Relaxed structures from a DFT study of these cases:
- MoO2Cl2 adsorbed on a full inhibitor layer of ethanol (bound by EtOH → C2H5O* + ½ H2; 4.2 per nm²) on bare Pt(111)
- the reaction [C2H4O]H* + MoO2Cl2 → [C2H4O]MoO2Cl* + HCl at a full inhibitor layer of ethanol (bound by EtOH → C2H5O* + ½ H2; 4.2 per nm²) on bare Pt(111)
- the reaction MoO2Cl2 → MoO2Cl* + Cl* at a full inhibitor layer of ethanol (bound by EtOH → C2H5O* + ½ H2; 4.2 per nm²) on bare Pt(111)
- MoO2Cl2 adsorbed on a full inhibitor layer of ethanol (bound by EtOH → C2H5O* + ½ H2; 4.2 per nm²), less one molecule per cell, on bare Pt(111)
- the reaction MoO2Cl2 → MoO2Cl* + Cl* at a full inhibitor layer of ethanol (bound by EtOH → C2H5O* + ½ H2; 4.2 per nm²), less one molecule per cell, on bare Pt(111)
- the reaction [C2H4O]H* + MoO2Cl2 → [C2H4O]MoO2Cl* + HCl at a full inhibitor layer of ethanol (bound by EtOH → C2H5O* + ½ H2; 4.2 per nm²), less one molecule per cell, on bare Pt(111)

They can include metastable forms and reference structures, such as a clean host or a free molecule. Learned potentials proposed many of the starting structures, and made any amorphous part.

A slab (C14H35O7Pt100), relaxed in r2SCAN+rVV10 with the first 50 atoms held:
156
Lattice="13.878 0 0 -6.939 12.0187 0 0 0 25" pbc="T T F"
Pt 0 1.602 6
Pt 2.776 1.602 6
Pt 5.551 1.602 6
Pt 8.327 1.602 6
Pt 11.102 1.602 6
Pt -1.388 4.006 6
Pt 1.388 4.006 6
Pt 4.163 4.006 6
Pt 6.939 4.006 6
Pt 9.715 4.006 6
Pt -2.776 6.41 6
Pt 0 6.41 6
Pt 2.776 6.41 6
Pt 5.551 6.41 6
Pt 8.327 6.41 6
Pt -4.163 8.814 6
Pt -1.388 8.814 6
Pt 1.388 8.814 6
Pt 4.163 8.814 6
Pt 6.939 8.814 6
Pt -5.551 11.217 6
Pt -2.776 11.217 6
Pt 0 11.217 6
Pt 2.776 11.217 6
Pt 5.551 11.217 6
Pt 1.388 0.801 8.266
Pt 4.163 0.801 8.266
Pt 6.939 0.801 8.266
Pt 9.715 0.801 8.266
Pt 12.49 0.801 8.266
Pt 0 3.205 8.266
Pt 2.776 3.205 8.266
Pt 5.551 3.205 8.266
Pt 8.327 3.205 8.266
Pt 11.102 3.205 8.266
Pt -1.388 5.609 8.266
Pt 1.388 5.609 8.266
Pt 4.163 5.609 8.266
Pt 6.939 5.609 8.266
Pt 9.715 5.609 8.266
Pt -2.776 8.012 8.266
Pt 0 8.012 8.266
Pt 2.776 8.012 8.266
Pt 5.551 8.012 8.266
Pt 8.327 8.012 8.266
Pt -4.163 10.416 8.266
Pt -1.388 10.416 8.266
Pt 1.388 10.416 8.266
Pt 4.163 10.416 8.266
Pt 6.939 10.416 8.266
Pt 0 0.013 10.53
Pt 5.557 0.021 10.527
Pt 1.374 2.396 10.53
Pt 4.168 2.401 10.532
Pt 6.921 2.388 10.52
Pt 9.729 2.417 10.523
Pt 0.005 4.81 10.498
Pt 2.78 4.824 10.543
Pt 5.552 4.803 10.494
Pt 8.343 4.785 10.52
Pt 11.104 4.789 10.526
Pt -4.147 7.207 10.488
Pt -1.364 7.227 10.531
Pt 1.417 7.21 10.545
Pt 4.146 7.209 10.529
Pt 6.94 7.221 10.511
Pt -2.748 9.611 10.525
Pt -0.002 9.602 10.531
Pt 2.784 9.637 10.537
Pt 5.577 9.595 10.531
Pt 8.319 9.606 10.522
Pt -4.162 12.014 10.491
Pt 1.409 12.012 10.524
Pt 4.158 12.006 10.524
Pt -1.365 2.385 10.555
Pt 8.316 1.633 12.746
Pt 8.343 6.41 12.731
Pt 2.77 1.604 12.766
Pt 11.115 1.615 12.781
Pt -1.371 4.019 12.783
Pt 1.398 3.988 12.775
Pt 4.164 3.997 12.795
Pt 6.93 4.015 12.768
Pt -2.755 6.403 12.761
Pt 0.024 6.4 12.776
Pt 5.569 6.395 12.752
Pt -4.139 8.805 12.752
Pt 1.407 8.821 12.798
Pt 4.181 8.817 12.77
Pt -5.526 11.201 12.775
Pt -2.785 11.221 12.77
Pt -0.001 11.222 12.751
Pt 5.575 11.187 12.758
Pt -0.006 1.572 13.033
Pt 5.549 1.595 13.005
Pt 9.709 4.026 12.998
Pt 2.795 6.422 13.023
Pt -1.378 8.817 12.998
Pt 6.973 8.794 13.018
Pt 2.789 11.241 12.986
C 2.752 11.629 15.031
C 0.073 1.337 15.093
C 5.653 1.582 15.1
C 9.668 4.028 15.103
C 2.903 6.534 15.087
H 7.181 7.416 15.143
C 7.099 8.508 15.092
C -1.437 8.944 15.062
H 6.495 11.456 15.102
H 4.748 5.936 15.232
H 0.357 9.674 15.169
H 1.727 11.968 15.184
O 10.509 0.712 15.34
H 1.13 1.101 15.261
H 6.064 2.575 15.3
H 10.746 3.976 15.304
H 9.507 6.171 15.33
H 2.393 7.466 15.337
H -4.663 8.781 15.302
H -2.425 9.348 15.297
H 11.46 0.452 15.436
H 3.573 2.089 15.396
H 7.966 5.285 15.446
H -1.948 6.88 15.427
H 3.92 0.356 15.509
O 6.597 0.669 15.522
H 9.58 2.137 15.48
H 2.743 4.417 15.506
H 1.205 5.291 15.488
O 4.238 6.708 15.533
H -0.216 7.214 15.497
H 5.245 8.269 15.546
O -0.516 9.917 15.524
H -0.697 11.776 15.499
O 13.156 0.255 15.553
H -1.406 2.799 15.643
O 8.996 2.922 15.558
H 0.249 3.413 15.571
H 2.521 9.562 15.582
H -5.586 10.26 15.577
C 4.304 1.354 15.743
C 9.031 5.259 15.693
C -1.204 7.615 15.743
O 5.938 8.946 15.696
C 8.289 9.178 15.729
C 2.255 5.357 15.776
H 4.161 10.181 15.773
C -0.361 2.559 15.853
C 3.108 10.434 15.875
H 4.415 1.443 16.83
H 9.127 5.211 16.784
H -1.267 7.753 16.829
H 8.271 8.977 16.806
H -0.255 2.376 16.929
H 2.324 5.494 16.862
H 2.903 10.666 16.927

A slab (C14Cl2H35MoO9Pt100), relaxed in r2SCAN+rVV10 with the first 50 atoms held:
161
Lattice="13.878 0 0 -6.939 12.0187 0 0 0 27.5" pbc="T T F"
Pt 0 1.602 6
Pt 2.776 1.602 6
Pt 5.551 1.602 6
Pt 8.327 1.602 6
Pt 11.102 1.602 6
Pt -1.388 4.006 6
Pt 1.388 4.006 6
Pt 4.163 4.006 6
Pt 6.939 4.006 6
Pt 9.715 4.006 6
Pt -2.776 6.41 6
Pt 0 6.41 6
Pt 2.776 6.41 6
Pt 5.551 6.41 6
Pt 8.327 6.41 6
Pt -4.163 8.814 6
Pt -1.388 8.814 6
Pt 1.388 8.814 6
Pt 4.163 8.814 6
Pt 6.939 8.814 6
Pt -5.551 11.217 6
Pt -2.776 11.217 6
Pt 0 11.217 6
Pt 2.776 11.217 6
Pt 5.551 11.217 6
Pt 1.388 0.801 8.266
Pt 4.163 0.801 8.266
Pt 6.939 0.801 8.266
Pt 9.715 0.801 8.266
Pt 12.49 0.801 8.266
Pt 0 3.205 8.266
Pt 2.776 3.205 8.266
Pt 5.551 3.205 8.266
Pt 8.327 3.205 8.266
Pt 11.102 3.205 8.266
Pt -1.388 5.609 8.266
Pt 1.388 5.609 8.266
Pt 4.163 5.609 8.266
Pt 6.939 5.609 8.266
Pt 9.715 5.609 8.266
Pt -2.776 8.012 8.266
Pt 0 8.012 8.266
Pt 2.776 8.012 8.266
Pt 5.551 8.012 8.266
Pt 8.327 8.012 8.266
Pt -4.163 10.416 8.266
Pt -1.388 10.416 8.266
Pt 1.388 10.416 8.266
Pt 4.163 10.416 8.266
Pt 6.939 10.416 8.266
Pt -0.002 0.008 10.533
Pt 5.556 0.022 10.534
Pt -1.357 2.379 10.538
Pt 1.376 2.392 10.537
Pt 4.162 2.4 10.53
Pt 6.921 2.388 10.514
Pt 9.724 2.415 10.519
Pt 0.011 4.812 10.494
Pt 2.777 4.829 10.532
Pt 5.559 4.805 10.491
Pt 8.362 4.785 10.54
Pt 11.11 4.782 10.518
Pt -4.151 7.206 10.492
Pt -1.364 7.227 10.519
Pt 1.416 7.218 10.538
Pt 4.15 7.213 10.525
Pt 6.95 7.214 10.522
Pt -2.75 9.609 10.529
Pt -0.01 9.611 10.531
Pt 2.78 9.644 10.538
Pt 5.578 9.595 10.527
Pt 8.318 9.608 10.524
Pt -4.162 12.013 10.497
Pt 1.402 12.01 10.53
Pt 4.149 11.998 10.526
Pt 8.321 1.626 12.74
Pt 11.124 1.598 12.746
Pt -2.746 6.407 12.738
Pt 2.766 1.603 12.783
Pt -1.34 4.008 12.764
Pt 1.403 3.991 12.777
Pt 4.151 4.016 12.772
Pt 6.945 4.019 12.754
Pt 0.027 6.4 12.779
Pt 5.566 6.399 12.753
Pt 8.355 6.395 12.769
Pt -4.147 8.798 12.756
Pt 1.402 8.831 12.776
Pt 4.172 8.83 12.764
Pt -5.529 11.195 12.779
Pt -2.782 11.22 12.765
Pt -0.014 11.218 12.774
Pt 5.56 11.192 12.764
Pt -0.005 1.558 13.048
Pt 5.548 1.618 12.984
Pt 9.768 4.007 13.032
Pt 2.8 6.428 13.007
Pt -1.359 8.804 13.006
Pt 6.962 8.795 13.005
Pt 2.764 11.257 13.044
C 5.482 1.829 15.037
C 0.011 1.282 15.117
H 10.952 3.16 15.115
C 10.133 3.882 15.072
C 2.898 6.627 15.079
H -2.068 7.648 15.138
C -1.574 8.626 15.081
C 6.95 8.567 15.088
H -3.225 9.612 15.073
C 2.511 11.608 15.084
H 4.653 2.53 15.199
H 6.867 7.482 15.174
H 2.377 7.575 15.22
H 1.432 11.767 15.165
H 0.968 0.772 15.268
H 6.06 11.558 15.265
H -2.357 5.461 15.376
H -4.83 8.498 15.426
H 4.302 0.116 15.501
H 11.018 0.691 15.547
O 10.043 0.797 15.49
O 6.677 2.425 15.478
H 2.68 4.533 15.55
H 1.164 5.442 15.498
O 7.558 5.468 15.532
O 4.208 6.83 15.52
H 0.349 7.813 15.521
H 5.09 8.569 15.512
H -0.906 11.814 15.521
O 12.84 0.452 15.568
H 9.162 2.299 15.648
H -0.946 3.156 15.621
H 0.821 3.186 15.615
H 9.834 5.979 15.574
O 5.835 9.19 15.622
H 2.607 9.515 15.577
O -2.389 9.634 15.569
H -5.508 10.141 15.554
C 10.536 5.167 15.75
H 0.262 9.583 15.652
C 5.272 0.534 15.768
O 9.046 3.273 15.755
C 2.215 5.491 15.791
H 4.602 5.973 15.781
C -0.275 8.65 15.831
C 8.19 9.082 15.764
C -0.049 2.582 15.865
C 2.987 10.467 15.944
H 4.073 10.425 15.965
Mo 6.983 4.086 16.328
O 5.311 4.442 16.548
H 5.286 0.719 16.849
H 10.608 4.99 16.83
H 8.081 8.952 16.846
H -0.039 2.38 16.942
H 2.279 5.644 16.875
H -0.479 8.568 16.905
H 2.63 10.621 16.969
H 4.045 3.442 17.392
Cl 3.165 2.648 17.936
Cl 7.72 3.977 18.473

A slab (C14ClH34MoO9Pt100), relaxed in r2SCAN+rVV10 with the first 50 atoms held:
159
Lattice="13.878 0 0 -6.939 12.0187 0 0 0 27.5" pbc="T T F"
Pt 0 1.602 6
Pt 2.776 1.602 6
Pt 5.551 1.602 6
Pt 8.327 1.602 6
Pt 11.102 1.602 6
Pt -1.388 4.006 6
Pt 1.388 4.006 6
Pt 4.163 4.006 6
Pt 6.939 4.006 6
Pt 9.715 4.006 6
Pt -2.776 6.41 6
Pt 0 6.41 6
Pt 2.776 6.41 6
Pt 5.551 6.41 6
Pt 8.327 6.41 6
Pt -4.163 8.814 6
Pt -1.388 8.814 6
Pt 1.388 8.814 6
Pt 4.163 8.814 6
Pt 6.939 8.814 6
Pt -5.551 11.217 6
Pt -2.776 11.217 6
Pt 0 11.217 6
Pt 2.776 11.217 6
Pt 5.551 11.217 6
Pt 1.388 0.801 8.266
Pt 4.163 0.801 8.266
Pt 6.939 0.801 8.266
Pt 9.715 0.801 8.266
Pt 12.49 0.801 8.266
Pt 0 3.205 8.266
Pt 2.776 3.205 8.266
Pt 5.551 3.205 8.266
Pt 8.327 3.205 8.266
Pt 11.102 3.205 8.266
Pt -1.388 5.609 8.266
Pt 1.388 5.609 8.266
Pt 4.163 5.609 8.266
Pt 6.939 5.609 8.266
Pt 9.715 5.609 8.266
Pt -2.776 8.012 8.266
Pt 0 8.012 8.266
Pt 2.776 8.012 8.266
Pt 5.551 8.012 8.266
Pt 8.327 8.012 8.266
Pt -4.163 10.416 8.266
Pt -1.388 10.416 8.266
Pt 1.388 10.416 8.266
Pt 4.163 10.416 8.266
Pt 6.939 10.416 8.266
Pt -0.001 0.011 10.527
Pt 2.782 0.004 10.495
Pt 5.558 0.042 10.537
Pt 8.332 -0.001 10.528
Pt -1.351 2.383 10.53
Pt 1.381 2.4 10.537
Pt 4.17 2.41 10.533
Pt 6.93 2.411 10.536
Pt 9.726 2.416 10.51
Pt -2.761 4.791 10.505
Pt 0.023 4.828 10.487
Pt 2.787 4.838 10.528
Pt 5.579 4.8 10.513
Pt -1.375 7.238 10.51
Pt 1.412 7.235 10.529
Pt 4.153 7.215 10.51
Pt 6.959 7.211 10.548
Pt 9.692 7.19 10.544
Pt -2.761 9.614 10.524
Pt -0.028 9.625 10.537
Pt 2.766 9.648 10.536
Pt 5.573 9.595 10.518
Pt 8.315 9.612 10.523
Pt 4.14 11.993 10.517
Pt 8.357 4.791 10.559
Pt 8.32 1.635 12.738
Pt 11.139 1.582 12.73
Pt -1.3 4.012 12.747
Pt -2.713 6.421 12.733
Pt 5.526 6.424 12.73
Pt 2.774 1.621 12.784
Pt 1.414 4.008 12.774
Pt 4.152 4.036 12.767
Pt 0.025 6.424 12.774
Pt -4.146 8.829 12.751
Pt 4.155 8.845 12.756
Pt 1.373 8.86 12.776
Pt -5.522 11.214 12.773
Pt -0.03 11.242 12.784
Pt 5.553 11.206 12.75
Pt -2.777 11.251 12.77
Pt 6.963 4.018 12.874
Pt 8.36 6.375 12.88
Pt 0.005 1.559 13.046
Pt 5.553 1.648 13.016
Pt 9.854 3.992 12.961
Pt 2.771 6.464 12.997
Pt -1.382 8.824 13.021
Pt 6.952 8.829 12.984
Pt 2.751 11.261 13.05
O 7.961 5.931 14.861
C 10.253 3.839 14.994
C -0.001 1.251 15.113
C 5.449 2.014 15.095
H 4.577 2.685 15.136
H 10.98 3.026 15.058
C 2.731 6.803 15.063
H 2.013 7.621 15.135
H -2.348 7.77 15.114
C -1.71 8.662 15.086
C 6.879 8.757 15.068
H -3.216 9.852 15.068
C 2.428 11.625 15.083
H 1.346 11.779 15.116
H 6.65 7.701 15.23
H 0.913 0.664 15.253
H -2.125 5.334 15.291
H -4.909 8.501 15.429
H 5.012 9.072 15.381
H 5.968 11.576 15.373
O 9.936 0.822 15.487
H 9.039 2.418 15.531
O 6.573 2.648 15.533
Mo 7.053 4.546 15.545
H 1.251 5.32 15.492
O 3.946 7.298 15.515
O 5.841 9.557 15.546
H -5.459 10.195 15.53
H 4.279 0.283 15.551
O 12.77 0.507 15.561
H 10.91 0.727 15.555
H 0.962 3.092 15.585
H -0.8 3.192 15.638
O 9.066 3.396 15.609
H 2.914 4.722 15.638
H 10.1 5.916 15.606
H 4.556 6.532 15.623
H 0.026 7.538 15.603
H 2.605 9.527 15.583
O -2.38 9.777 15.559
H 6.015 0.006 15.677
O 5.455 5.125 15.659
C 10.775 5.066 15.698
H 0.246 9.301 15.714
C 2.262 5.58 15.811
C 8.157 9.156 15.751
C 5.223 0.735 15.852
C 0.057 2.553 15.861
C -0.451 8.477 15.88
C 2.859 10.502 15.992
H 3.931 10.544 16.176
H 10.883 4.83 16.763
H 8.029 9.049 16.834
H 5.188 0.962 16.924
H 0.071 2.35 16.938
H 2.255 5.801 16.885
H -0.706 8.447 16.946
H 2.358 10.621 16.959
Cl 7.643 4.752 17.793

A slab (C12Cl2H30MoO8Pt100), relaxed in r2SCAN+rVV10 with the first 50 atoms held:
153
Lattice="13.878 0 0 -6.939 12.0187 0 0 0 25" pbc="T T F"
Pt 0 1.602 6
Pt 2.776 1.602 6
Pt 5.551 1.602 6
Pt 8.327 1.602 6
Pt 11.102 1.602 6
Pt -1.388 4.006 6
Pt 1.388 4.006 6
Pt 4.163 4.006 6
Pt 6.939 4.006 6
Pt 9.715 4.006 6
Pt -2.776 6.41 6
Pt 0 6.41 6
Pt 2.776 6.41 6
Pt 5.551 6.41 6
Pt 8.327 6.41 6
Pt -4.163 8.814 6
Pt -1.388 8.814 6
Pt 1.388 8.814 6
Pt 4.163 8.814 6
Pt 6.939 8.814 6
Pt -5.551 11.217 6
Pt -2.776 11.217 6
Pt 0 11.217 6
Pt 2.776 11.217 6
Pt 5.551 11.217 6
Pt 1.388 0.801 8.266
Pt 4.163 0.801 8.266
Pt 6.939 0.801 8.266
Pt 9.715 0.801 8.266
Pt 12.49 0.801 8.266
Pt 0 3.205 8.266
Pt 2.776 3.205 8.266
Pt 5.551 3.205 8.266
Pt 8.327 3.205 8.266
Pt 11.102 3.205 8.266
Pt -1.388 5.609 8.266
Pt 1.388 5.609 8.266
Pt 4.163 5.609 8.266
Pt 6.939 5.609 8.266
Pt 9.715 5.609 8.266
Pt -2.776 8.012 8.266
Pt 0 8.012 8.266
Pt 2.776 8.012 8.266
Pt 5.551 8.012 8.266
Pt 8.327 8.012 8.266
Pt -4.163 10.416 8.266
Pt -1.388 10.416 8.266
Pt 1.388 10.416 8.266
Pt 4.163 10.416 8.266
Pt 6.939 10.416 8.266
Pt 0.012 0.021 10.537
Pt 5.535 0.019 10.518
Pt -1.362 2.4 10.522
Pt 1.382 2.394 10.536
Pt 4.166 2.39 10.546
Pt 6.918 2.387 10.528
Pt 9.72 2.426 10.513
Pt 0.001 4.806 10.493
Pt 2.787 4.808 10.542
Pt 5.559 4.791 10.491
Pt 8.338 4.796 10.537
Pt 11.089 4.802 10.528
Pt -4.164 7.213 10.509
Pt -1.386 7.228 10.537
Pt 1.407 7.185 10.52
Pt 4.153 7.183 10.523
Pt 6.944 7.222 10.529
Pt -2.763 9.6 10.549
Pt -0.02 9.606 10.507
Pt 2.783 9.615 10.49
Pt 5.584 9.602 10.519
Pt 8.32 9.603 10.545
Pt -4.167 12.007 10.501
Pt 1.405 12.013 10.509
Pt 4.166 12.009 10.51
Pt 11.105 1.62 12.739
Pt 1.383 8.786 12.717
Pt 4.196 8.797 12.723
Pt -0.02 11.219 12.73
Pt 2.76 1.596 12.79
Pt 8.329 1.621 12.752
Pt -1.396 4.03 12.766
Pt 1.403 3.996 12.774
Pt 4.169 3.977 12.793
Pt 6.931 4.001 12.779
Pt -2.787 6.412 12.789
Pt -0.014 6.388 12.766
Pt 5.573 6.369 12.758
Pt 8.337 6.411 12.783
Pt -4.159 8.801 12.811
Pt -5.54 11.207 12.791
Pt -2.796 11.2 12.779
Pt 2.78 11.198 12.834
Pt 5.577 11.208 12.765
Pt -0.032 1.619 13.014
Pt 5.56 1.57 13.012
Pt 9.706 4.001 13.015
Pt 2.785 6.413 12.994
Pt -1.358 8.809 13.03
Pt 6.93 8.811 13.029
C 2.638 6.624 15.025
H 5.923 6.957 15.01
H 12.082 0.404 15.148
C 5.75 1.419 15.086
C -0.283 1.634 15.081
C 9.735 3.877 15.111
C 6.85 8.658 15.099
C -1.083 8.923 15.081
H 0.277 10.33 15.122
H 1.571 6.611 15.244
H 7.608 0.866 15.279
H 6.082 2.43 15.345
H 10.749 4.242 15.318
H 7.816 8.188 15.315
Cl 2.821 11.034 15.344
O 6.729 0.48 15.435
H 0.395 0.826 15.376
O 12.272 1.31 15.445
H 10.433 2.102 15.421
H -0.609 3.737 15.427
H 8.774 5.77 15.447
O 3.06 7.966 15.426
H 4.053 8.022 15.433
O 0.247 9.391 15.391
H -1.78 9.713 15.379
H 4.134 0.041 15.461
H 3.671 1.749 15.512
O 9.58 2.563 15.526
H 1.086 3.233 15.484
H 7.671 4.382 15.47
H -0.666 6.843 15.488
O 5.807 7.79 15.515
H 2.954 4.597 15.6
H 4.432 5.543 15.622
H -2.369 7.309 15.59
H 5.722 10.419 15.577
H 7.493 10.638 15.575
C 0.069 2.937 15.743
C 4.462 1.04 15.765
C 8.671 4.726 15.753
C 3.364 5.58 15.839
C -1.349 7.636 15.805
C 6.68 9.957 15.831
H 4.62 1.041 16.85
H -0.009 2.821 16.83
H 8.769 4.654 16.842
H 3.217 5.782 16.906
H -1.23 7.785 16.883
H 6.688 9.77 16.911
Mo 2.074 9.152 16.978
O 1.31 7.718 17.428
O 3.514 9.18 17.836
Cl 0.875 10.727 18.123

A slab (C12Cl2H30MoO8Pt100), relaxed in r2SCAN+rVV10 with the first 50 atoms held:
153
Lattice="13.878 0 0 -6.939 12.0187 0 0 0 25" pbc="T T F"
Pt 0 1.602 6
Pt 2.776 1.602 6
Pt 5.551 1.602 6
Pt 8.327 1.602 6
Pt 11.102 1.602 6
Pt -1.388 4.006 6
Pt 1.388 4.006 6
Pt 4.163 4.006 6
Pt 6.939 4.006 6
Pt 9.715 4.006 6
Pt -2.776 6.41 6
Pt 0 6.41 6
Pt 2.776 6.41 6
Pt 5.551 6.41 6
Pt 8.327 6.41 6
Pt -4.163 8.814 6
Pt -1.388 8.814 6
Pt 1.388 8.814 6
Pt 4.163 8.814 6
Pt 6.939 8.814 6
Pt -5.551 11.217 6
Pt -2.776 11.217 6
Pt 0 11.217 6
Pt 2.776 11.217 6
Pt 5.551 11.217 6
Pt 1.388 0.801 8.266
Pt 4.163 0.801 8.266
Pt 6.939 0.801 8.266
Pt 9.715 0.801 8.266
Pt 12.49 0.801 8.266
Pt 0 3.205 8.266
Pt 2.776 3.205 8.266
Pt 5.551 3.205 8.266
Pt 8.327 3.205 8.266
Pt 11.102 3.205 8.266
Pt -1.388 5.609 8.266
Pt 1.388 5.609 8.266
Pt 4.163 5.609 8.266
Pt 6.939 5.609 8.266
Pt 9.715 5.609 8.266
Pt -2.776 8.012 8.266
Pt 0 8.012 8.266
Pt 2.776 8.012 8.266
Pt 5.551 8.012 8.266
Pt 8.327 8.012 8.266
Pt -4.163 10.416 8.266
Pt -1.388 10.416 8.266
Pt 1.388 10.416 8.266
Pt 4.163 10.416 8.266
Pt 6.939 10.416 8.266
Pt 0.005 0.018 10.536
Pt 5.536 0.025 10.52
Pt -1.366 2.395 10.521
Pt 1.378 2.393 10.534
Pt 4.163 2.397 10.548
Pt 6.914 2.391 10.531
Pt 9.716 2.419 10.513
Pt -0.004 4.805 10.494
Pt 2.782 4.811 10.545
Pt 5.555 4.799 10.502
Pt 8.334 4.788 10.539
Pt 11.084 4.797 10.526
Pt -1.393 7.229 10.534
Pt 1.401 7.185 10.515
Pt 4.148 7.185 10.535
Pt 6.938 7.22 10.53
Pt 9.711 7.21 10.503
Pt -2.765 9.608 10.538
Pt -0.023 9.605 10.506
Pt 2.786 9.612 10.503
Pt 5.581 9.599 10.517
Pt 8.319 9.606 10.531
Pt -4.168 12.013 10.5
Pt 1.401 12.01 10.508
Pt 4.16 12.001 10.517
Pt 11.102 1.604 12.739
Pt 1.352 8.793 12.709
Pt -0.031 11.217 12.731
Pt 2.752 1.597 12.789
Pt 8.318 1.616 12.752
Pt -1.404 4.019 12.766
Pt 1.388 3.991 12.774
Pt 4.155 3.982 12.803
Pt 6.924 4.006 12.788
Pt -2.796 6.4 12.783
Pt -0.035 6.391 12.761
Pt 5.557 6.383 12.775
Pt 8.333 6.399 12.776
Pt -4.162 8.797 12.788
Pt 4.199 8.785 12.761
Pt -5.544 11.205 12.786
Pt -2.805 11.207 12.776
Pt 5.574 11.187 12.765
Pt 2.775 11.187 12.85
Pt -0.04 1.607 13.007
Pt 5.551 1.576 13.014
Pt 9.703 3.983 13.019
Pt 2.75 6.404 12.993
Pt -1.385 8.816 13.023
Pt 6.942 8.809 13.013
H 3.207 8.516 14.691
C 2.533 6.627 15.013
C 5.72 1.443 15.087
C -0.274 1.602 15.076
C 9.763 3.788 15.105
H 7.147 6.762 15.072
C 7.091 8.685 15.1
C -1.289 8.96 15.091
H 12.112 0.348 15.167
H 8.181 8.77 15.212
H 7.556 0.809 15.307
H 6.097 2.438 15.343
H 10.814 4.024 15.307
H 1.52 6.323 15.282
O 2.548 8.084 15.307
H -2.103 9.658 15.316
H 0.419 0.8 15.359
O 12.289 1.263 15.446
H 10.269 1.944 15.374
H -0.599 3.707 15.42
H -0.139 10.53 15.371
Cl 2.681 11.076 15.36
H 4.048 0.138 15.473
O 6.658 0.466 15.456
H 3.655 1.863 15.499
O 9.468 2.484 15.491
H 1.096 3.202 15.491
H 7.78 4.513 15.532
H 9.05 5.762 15.531
H -0.699 6.924 15.517
H -2.444 7.215 15.48
O 6.632 7.449 15.531
O -0.066 9.563 15.514
H 4.574 6.297 15.635
H 5.282 9.74 15.617
H 6.755 10.738 15.568
C 0.075 2.906 15.74
H 3.531 4.861 15.653
C 4.415 1.126 15.765
C 8.818 4.73 15.8
C -1.482 7.639 15.779
C 6.351 9.762 15.838
C 3.57 5.935 15.854
H -0.012 2.792 16.827
H 4.566 1.136 16.851
H 8.928 4.61 16.884
H 3.354 6.107 16.915
H -1.467 7.783 16.865
H 6.476 9.609 16.916
Mo 1.847 9.165 16.99
O 1.077 7.739 17.454
O 3.311 9.142 17.807
Cl 0.76 10.798 18.175
